Relaxed structures: C2/m Gd3BiO3(20-1) on Fd-3m Ge(111)

1 cell of Gd3BiO3(20-1) on 3 of Ge(111), with [010] along [10-1]; the film is strained by +1.7% and −0.1% in the plane and −0.8% along its normal. The learned potential PET-MAD placed the film on the substrate, for up to three pairs of terminations. DFT then relaxed up to 6 Å on each side of the interface, with the rest of the substrate held and the rest of the film rigid, and the same atoms of each slab alone.

The interface (8 Bi, 24 Gd, 42 Ge, 3 H and 24 O atoms), relaxed in r2SCAN+rVV10:
101
Lattice="4.0008 0 0 -2.0004 10.3944 0 0 0 64" pbc="T T F"
H 2.011 1.156 7.36
H 0.01 4.621 7.36
H 2.011 8.085 7.36
Ge 2.009 1.157 8.901
Ge 0.009 4.622 8.901
Ge 2.009 8.086 8.901
Ge 0.008 2.312 9.681
Ge 2.008 5.776 9.681
Ge 0.008 9.241 9.681
Ge 0.007 2.311 12.126
Ge 2.008 5.775 12.126
Ge 0.007 9.24 12.126
Ge 0.007 0 12.948
Ge 2.007 3.465 12.948
Ge 0.007 6.93 12.948
Ge 0 0 15.397
Ge 2 3.465 15.397
Ge 0 6.93 15.397
Ge 2 1.155 16.213
Ge 0 4.62 16.213
Ge 2 8.085 16.213
Ge 2 1.155 18.663
Ge 0 4.62 18.663
Ge 2 8.085 18.663
Ge 0 2.31 19.48
Ge 2 5.775 19.48
Ge 0 9.239 19.48
Ge 0 2.31 21.93
Ge 2 5.775 21.93
Ge 0 9.239 21.93
Ge 0 0 22.747
Ge 2 3.465 22.747
Ge 0 6.93 22.747
Ge -0.003 0.052 25.203
Ge 1.998 3.44 25.174
Ge -0.003 6.943 25.213
Ge 0.002 4.595 25.961
Ge 2.001 8.136 26.007
Ge 2.001 1.168 26.094
Ge -0.007 4.468 28.395
Ge 1.996 8.217 28.464
Ge 1.998 1.228 28.562
Ge 2 5.804 28.959
Ge -0.001 9.329 29.486
Ge 0.002 2.277 29.619
Bi 1.998 5.385 31.551
Gd 1.999 8.947 31.899
Gd -0.001 2.595 32.791
O -0.001 8.62 33.039
O -0.001 0.272 33.318
O 1.999 2.29 33.769
Gd -0.001 6.449 33.856
O -0.001 4.236 34.335
Gd 1.999 0.101 34.481
O 1.999 6.355 34.811
Gd 2 3.943 35.415
O -0.001 8.764 36.103
Gd 1.999 7.736 36.535
Bi 0 1.675 37.025
Bi -0.001 5.5 37.748
Gd -0.002 9.85 38.356
O 1.999 8.722 38.615
Gd 1.998 3.138 39.358
Gd 2.001 6.846 39.967
O 1.999 0.664 40.226
O -0.002 2.928 40.445
O 2 4.85 40.857
O 0.001 7.108 41.065
Gd 0 0.924 41.326
Gd -0.001 4.641 41.946
O 1.999 9.451 42.68
Gd 0 8.322 42.94
Bi 2 2.28 43.544
Bi 1.999 6.104 44.267
Gd -0.002 0.06 44.876
O -0.002 9.327 45.135
Gd -0.002 3.742 45.878
Gd 0 7.45 46.486
O -0.002 1.268 46.746
O 1.999 3.532 46.965
O -0.001 5.454 47.377
O 2.001 7.712 47.585
Gd 2 1.528 47.845
Gd 1.999 5.246 48.465
O -0.002 10.055 49.2
Gd 2.001 8.927 49.46
Bi 0 2.884 50.064
Bi -0.001 6.708 50.787
Gd 1.998 0.664 51.395
O 1.999 9.931 51.652
Gd 1.998 4.376 52.333
O 2.001 2.016 53.088
Gd 2 8.233 53.263
O -0.001 4.176 53.392
O 1.999 6.074 53.986
Gd -0.001 2.131 54.179
O -0.001 8.114 54.441
O 1.996 10.185 54.706
Gd -0.003 5.725 54.869
Gd -0.005 9.985 55.611
Bi 1.994 2.885 56.719

The strained slab of C2/m Gd3BiO3(20-1) alone (8 Bi, 24 Gd and 24 O atoms), relaxed in r2SCAN+rVV10:
56
Lattice="4.0008 0 0 -2.0004 10.3944 0 0 0 40.32" pbc="T T F"
Bi 2.006 5.468 7.288
Gd 2.005 9.016 8.289
Gd 0.005 2.652 9.102
O 0.005 8.675 9.228
O 0.005 0.296 9.699
Gd 0.005 6.369 9.9
O 2.005 2.34 10.05
O 0.005 4.247 10.597
Gd 2.005 0.174 10.836
O 2.005 6.395 10.947
Gd 2.006 4.01 11.688
O 0.005 8.812 12.372
Gd 2.005 7.739 12.719
Bi 0.006 1.69 13.252
Bi 0.005 5.514 13.975
Gd 0.004 9.864 14.583
O 2.005 8.737 14.842
Gd 2.004 3.152 15.585
Gd 2.007 6.86 16.194
O 2.005 0.679 16.453
O 0.005 2.942 16.673
O 2.006 4.865 17.084
O 0.007 7.123 17.293
Gd 0.006 0.938 17.553
Gd 0.005 4.656 18.173
O 2.005 9.465 18.907
Gd 0.006 8.337 19.167
Bi 2.007 2.294 19.772
Bi 2.005 6.119 20.495
Gd 0.004 0.074 21.103
O 0.004 9.341 21.362
Gd 0.004 3.757 22.105
Gd 0.006 7.465 22.714
O 0.005 1.283 22.973
O 2.005 3.547 23.193
O 0.006 5.469 23.604
O 2.007 7.727 23.812
Gd 2.006 1.543 24.073
Gd 2.006 5.261 24.693
O 0.005 10.07 25.427
Gd 2.007 8.941 25.687
Bi 0.006 2.899 26.292
Bi 0.005 6.723 27.015
Gd 2.005 0.679 27.623
O 2.005 9.945 27.879
Gd 2.004 4.391 28.56
O 2.007 2.031 29.315
Gd 2.007 8.248 29.49
O 0.005 4.191 29.619
O 2.006 6.089 30.213
Gd 0.005 2.145 30.406
O 0.005 8.129 30.668
O 2.003 10.199 30.933
Gd 0.003 5.739 31.096
Gd 0.002 10 31.838
Bi 2.001 2.899 32.946
